Relaxed structures: F-43m GaAs(110) on P63/mmc SrCuAs(10-10)

5 cells of GaAs(110) on 3 of SrCuAs(10-10), with [1-11] along [1-21-3]; the film is strained by +1.0% and −5.0% in the plane and +0.6% along its normal. The learned potential PET-MAD placed the film on the substrate, for up to three pairs of terminations. DFT then relaxed up to 6 Å on each side of the interface, with the rest of the substrate held and the rest of the film rigid, and the same atoms of each slab alone.

The interface (96 As, 36 Cu, 60 Ga and 36 Sr atoms), relaxed in r2SCAN+rVV10:
228
Lattice="4.242 8.5123 0 -8.484 8.5123 0 0 0 60.48" pbc="T T F"
Cu -6.363 6.383 7.019
Cu -2.121 6.383 7.019
Cu 2.121 6.383 7.019
As -4.242 6.378 7.854
As 0 6.378 7.854
As -4.242 14.89 7.854
Sr -2.12 4.232 9.122
Sr -6.36 8.537 9.125
Sr -2.118 8.537 9.125
Sr 2.124 8.537 9.125
Sr -6.362 12.745 9.122
Sr -2.12 12.745 9.122
As 0.001 2.127 10.248
As -4.24 10.64 10.248
As 0.001 10.64 10.248
Cu -4.245 6.385 10.293
Cu -0.002 6.385 10.293
Cu -4.245 14.897 10.293
Cu -2.12 2.131 11.515
As -2.123 6.383 11.504
As 2.119 6.383 11.504
Cu -6.362 10.643 11.515
Cu -2.12 10.643 11.515
As -2.123 14.896 11.504
Sr 0 0 12.734
Sr -4.242 4.256 12.734
Sr 0 4.256 12.734
Sr -4.242 8.512 12.734
Sr 0 8.512 12.734
Sr -4.242 12.768 12.734
As -2.121 2.128 13.958
Cu -6.363 6.384 13.958
Cu -2.121 6.384 13.958
Cu 2.121 6.384 13.958
As -6.363 10.64 13.958
As -2.121 10.64 13.958
Cu 0 2.128 15.183
As -4.242 6.384 15.183
As 0 6.384 15.183
Cu -4.242 10.64 15.183
Cu 0 10.64 15.183
As -4.242 14.897 15.183
Sr -2.121 4.256 16.408
Sr 2.121 4.256 16.408
Sr -6.363 8.512 16.408
Sr -2.121 8.512 16.408
Sr 2.121 8.512 16.408
Sr -2.121 12.768 16.408
As 0 2.128 17.632
Cu -4.242 6.384 17.632
Cu 0 6.384 17.632
As -4.242 10.64 17.632
As 0 10.64 17.632
Cu -4.242 14.897 17.632
Cu -2.121 2.128 18.857
As -6.363 6.384 18.857
As -2.121 6.384 18.857
As 2.121 6.384 18.857
Cu -6.363 10.64 18.857
Cu -2.121 10.64 18.857
Sr 0 0 20.081
Sr -4.242 4.256 20.081
Sr 0 4.256 20.081
Sr -4.242 8.512 20.081
Sr 0 8.512 20.081
Sr -4.242 12.768 20.081
As -2.121 2.128 21.306
Cu -6.363 6.384 21.306
Cu -2.121 6.384 21.306
Cu 2.121 6.384 21.306
As -6.363 10.64 21.306
As -2.121 10.64 21.306
Cu 0 2.128 22.53
As -4.242 6.384 22.53
As 0 6.384 22.53
Cu -4.242 10.64 22.53
Cu 0 10.64 22.53
As -4.242 14.897 22.53
Sr -2.115 4.284 23.742
Sr -6.367 8.489 23.755
Sr -2.122 8.509 23.759
Sr 2.119 8.485 23.76
Sr -6.355 12.766 23.79
Sr -2.144 12.788 23.763
As -0.036 10.641 24.943
As 0.027 2.118 24.976
Cu -4.24 6.401 24.953
Cu 0.01 6.388 24.973
As -4.263 10.634 24.998
Cu -4.257 14.866 24.989
Cu 2.098 10.652 26.004
Cu -2.159 10.668 26.119
As -2.087 6.407 26.203
As 2.1 6.364 26.238
Cu -6.338 10.544 26.21
As -2.134 14.897 26.186
Sr -4.233 4.386 27.317
Sr 0.013 4.272 27.441
Sr -4.205 8.388 27.439
Sr -4.252 16.931 27.391
Sr -0.022 8.49 27.493
Sr -4.328 12.903 27.705
As -2.13 2.16 28.32
As -2.179 10.926 28.52
As -6.369 10.343 28.668
Cu -0.003 10.929 29.396
Cu -0.056 2.075 29.482
Cu -4.216 10.36 29.725
As -2.623 15.103 30.685
As -3.43 8.03 30.771
As -5.942 13.421 30.835
Ga -5.801 8.765 30.959
As 0.099 9.456 31.216
Ga -2.195 10.121 31.158
As -0.82 3.239 31.287
Ga -3.198 3.272 31.363
Ga -4.812 15.384 31.558
Ga 0.376 5.197 31.742
As -2.993 11.696 32.945
Ga -2.057 13.946 32.886
As -3.945 4.881 33.042
Ga -2.957 7.09 32.993
As -6.363 9.98 33.047
Ga -5.362 12.172 32.964
Ga -0.2 1.985 33.244
As -0.569 6.667 33.32
As 2.953 8.348 33.284
Ga 0.597 8.746 33.407
Ga -3.301 3.725 35.111
As -3.452 8.301 35.089
Ga -5.806 8.768 35.111
Ga -2.48 10.519 35.067
As -5.975 13.364 35.074
As -2.562 15.073 35.066
As -0.948 3.195 35.194
Ga 0.145 5.315 35.209
As -0.113 10.091 35.236
Ga -4.906 15.523 35.207
Ga -0.301 1.963 37.147
As -3.884 4.904 37.147
As -0.491 6.607 37.147
Ga -2.846 7.07 37.147
As 2.903 8.309 37.147
Ga 0.548 8.773 37.147
As -6.429 10.012 37.147
As -3.036 11.714 37.147
Ga -5.391 12.178 37.147
Ga -1.998 13.88 37.147
As -0.915 3.202 39.156
Ga -3.27 3.665 39.156
Ga 0.123 5.368 39.156
Ga 3.517 7.07 39.156
As -3.46 8.309 39.156
Ga -5.815 8.773 39.156
As -0.066 10.012 39.156
Ga -2.422 10.475 39.156
As -6.005 13.417 39.156
As -2.612 15.119 39.156
Ga -0.301 1.963 41.165
As -3.884 4.904 41.165
As -0.491 6.607 41.165
Ga -2.846 7.07 41.165
As 2.903 8.309 41.165
Ga 0.548 8.773 41.165
As -6.429 10.012 41.165
As -3.036 11.714 41.165
Ga -5.391 12.178 41.165
Ga -1.998 13.88 41.165
As -0.915 3.202 43.174
Ga -3.27 3.665 43.175
Ga 0.123 5.368 43.175
Ga 3.517 7.07 43.175
As -3.46 8.309 43.174
Ga -5.815 8.773 43.175
As -0.066 10.012 43.174
Ga -2.422 10.475 43.175
As -6.005 13.417 43.174
As -2.612 15.119 43.174
Ga -0.301 1.963 45.184
As -3.884 4.904 45.184
As -0.491 6.607 45.184
Ga -2.846 7.07 45.184
As 2.903 8.309 45.184
Ga 0.548 8.773 45.184
As -6.429 10.012 45.184
As -3.036 11.714 45.184
Ga -5.391 12.178 45.184
Ga -1.998 13.88 45.184
As -0.915 3.202 47.193
Ga -3.27 3.665 47.193
Ga 0.123 5.368 47.193
Ga 3.517 7.07 47.193
As -3.46 8.309 47.193
Ga -5.815 8.773 47.193
As -0.066 10.012 47.193
Ga -2.422 10.475 47.193
As -6.005 13.417 47.193
As -2.612 15.119 47.193
Ga -0.294 1.95 49.181
As -3.873 4.881 49.219
As -0.479 6.584 49.219
Ga -2.839 7.057 49.181
As 2.914 8.286 49.219
Ga 0.555 8.76 49.181
As -6.418 9.989 49.219
As -3.024 11.691 49.219
Ga -5.384 12.165 49.181
Ga -1.99 13.867 49.181
As -0.919 3.212 51.183
As -3.464 8.319 51.183
As -0.071 10.021 51.183
As -6.01 13.426 51.183
As -2.616 15.129 51.183
Ga -3.279 3.686 51.303
Ga 0.115 5.388 51.303
Ga 3.508 7.091 51.303
Ga -5.824 8.793 51.303
Ga -2.43 10.496 51.303
Ga -0.118 1.598 52.773
Ga -2.663 6.705 52.773
Ga 0.73 8.407 52.773
Ga -5.209 11.812 52.773
Ga -1.815 13.515 52.773
As -3.803 4.741 53.473
As -0.409 6.443 53.473
As 2.984 8.146 53.473
As -6.348 9.848 53.473
As -2.954 11.55 53.473

The strained slab of F-43m GaAs(110) alone (60 As and 60 Ga atoms), relaxed in r2SCAN+rVV10:
120
Lattice="4.242 8.5123 0 -8.484 8.5123 0 0 0 35.84" pbc="T T F"
As -0.839 3.024 6.618
As -3.383 8.131 6.617
As 0.01 9.833 6.618
As -5.929 13.239 6.617
As -2.536 14.942 6.618
Ga -3.093 3.286 7.316
Ga 0.301 4.989 7.316
Ga -5.638 8.393 7.316
Ga -2.244 10.096 7.316
Ga -4.79 15.203 7.316
Ga -0.315 1.971 8.787
Ga -2.86 7.078 8.787
Ga 0.534 8.78 8.787
Ga -5.405 12.186 8.787
Ga -2.011 13.888 8.787
As -3.894 4.901 8.905
As -0.5 6.603 8.905
As 2.894 8.306 8.905
As -6.439 10.009 8.905
As -3.045 11.711 8.905
As -0.91 3.168 10.87
Ga -3.27 3.642 10.908
Ga 0.124 5.345 10.908
As -3.455 8.276 10.871
Ga -5.815 8.75 10.908
As -0.061 9.978 10.87
Ga -2.421 10.452 10.908
As -6 13.384 10.871
As -2.607 15.086 10.87
Ga -4.966 15.56 10.908
Ga -0.306 1.951 12.897
As -3.89 4.892 12.896
As -0.496 6.595 12.896
Ga -2.851 7.058 12.897
As 2.898 8.297 12.896
Ga 0.542 8.761 12.897
As -6.435 10 12.896
As -3.041 11.702 12.896
Ga -5.397 12.165 12.897
Ga -2.003 13.868 12.897
As -0.92 3.19 14.906
Ga -3.276 3.653 14.906
Ga 0.118 5.356 14.906
Ga 3.511 7.058 14.906
As -3.465 8.297 14.906
Ga -5.821 8.761 14.906
As -0.072 10 14.906
Ga -2.427 10.463 14.906
As -6.011 13.404 14.906
As -2.617 15.107 14.906
Ga -0.306 1.951 16.915
As -3.89 4.892 16.915
As -0.496 6.595 16.915
Ga -2.851 7.058 16.915
As 2.898 8.297 16.915
Ga 0.542 8.761 16.915
As -6.435 10 16.915
As -3.041 11.702 16.915
Ga -5.397 12.165 16.915
Ga -2.003 13.868 16.915
As -0.92 3.19 18.924
Ga -3.276 3.653 18.924
Ga 0.118 5.356 18.924
Ga 3.511 7.058 18.924
As -3.465 8.297 18.924
Ga -5.821 8.761 18.924
As -0.072 10 18.924
Ga -2.427 10.463 18.924
As -6.011 13.404 18.924
As -2.617 15.107 18.924
Ga -0.306 1.951 20.934
As -3.89 4.892 20.933
As -0.496 6.595 20.933
Ga -2.851 7.058 20.934
As 2.898 8.297 20.933
Ga 0.542 8.761 20.934
As -6.435 10 20.933
As -3.041 11.702 20.933
Ga -5.397 12.165 20.934
Ga -2.003 13.868 20.934
As -0.92 3.19 22.942
Ga -3.276 3.653 22.943
Ga 0.118 5.356 22.943
Ga 3.511 7.058 22.943
As -3.465 8.297 22.942
Ga -5.821 8.761 22.943
As -0.072 10 22.942
Ga -2.427 10.463 22.943
As -6.011 13.404 22.942
As -2.617 15.107 22.942
Ga -0.299 1.938 24.931
Ga -2.844 7.045 24.931
Ga 0.549 8.748 24.931
Ga -5.389 12.152 24.931
Ga -1.996 13.855 24.931
As -3.878 4.869 24.968
As -0.485 6.572 24.968
As 2.909 8.274 24.968
As -6.423 9.976 24.968
As -3.03 11.679 24.968
As -0.925 3.199 26.932
As -3.47 8.307 26.932
As -0.076 10.009 26.932
As -6.015 13.414 26.932
As -2.622 15.117 26.932
Ga -3.284 3.674 27.053
Ga 0.11 5.376 27.053
Ga 3.503 7.078 27.053
Ga -5.829 8.781 27.053
Ga -2.436 10.483 27.053
Ga -0.124 1.585 28.522
Ga -2.669 6.693 28.522
Ga 0.725 8.395 28.522
Ga -5.214 11.8 28.522
Ga -1.82 13.502 28.522
As -3.808 4.728 29.223
As -0.415 6.431 29.223
As 2.979 8.133 29.223
As -6.353 9.836 29.223
As -2.96 11.538 29.223
